Relaxed crystal structures

TaAs (P-6m2), relaxed in PBEsol:
{"group": "P-6m2", "cell": {"a": 3.369, "c": 3.458}, "sites": [["Ta", "1a", 0, 0, 0], ["As", "1d", "1/3", "2/3", 0.5]]}

Ta2As3 (C2/m), relaxed in r2SCAN:
{"group": "C2/m", "cell": {"a": 9.231, "b": 3.461, "c": 11.126, "beta": 98.18}, "sites": [["Ta", "4i", 0.9422, 0, 0.1174], ["Ta", "4i", 0.679, 0, 0.3107], ["As", "4i", 0.1272, 0, 0.4808], ["As", "4i", 0.6494, 0, 0.0667], ["As", "4i", 0.3924, 0, 0.2805]]}

TaAs (P63/mmc), relaxed in r2SCAN:
{"group": "P6_3/mmc", "cell": {"a": 3.378, "c": 6.993}, "sites": [["Ta", "2a", 0, 0, 0], ["As", "2c", "1/3", "2/3", 0.25]]}

TaAs (P63/mmc), relaxed in r2SCAN:
{"group": "P6_3/mmc", "cell": {"a": 3.4, "c": 27.724}, "sites": [["Ta", "2a", 0, 0, 0], ["Ta", "4e", 0, 0, 0.1251], ["Ta", "2b", 0, 0, 0.25], ["As", "4f", "1/3", "2/3", 0.0629], ["As", "4f", "1/3", "2/3", 0.1876]]}

TaAs3 (C2/m), relaxed in r2SCAN:
{"group": "C2/m", "cell": {"a": 9.76, "b": 3.666, "c": 8.901, "beta": 109.33}, "sites": [["Ta", "4i", 0.972, 0, 0.1557], ["As", "4i", 0.6607, 0, 0.0814], ["As", "4i", 0.4368, 0, 0.3488], ["As", "4i", 0.213, 0, 0.398]]}

TaAs2 (P21/c), relaxed in r2SCAN:
{"group": "P2_1/c", "cell": {"a": 6.539, "b": 6.505, "c": 6.264, "beta": 114.81}, "sites": [["Ta", "4e", 0.2389, 0.0416, 0.2485], ["As", "4e", 0.3582, 0.4159, 0.1938], ["As", "4e", 0.1745, 0.6671, 0.3708]]}
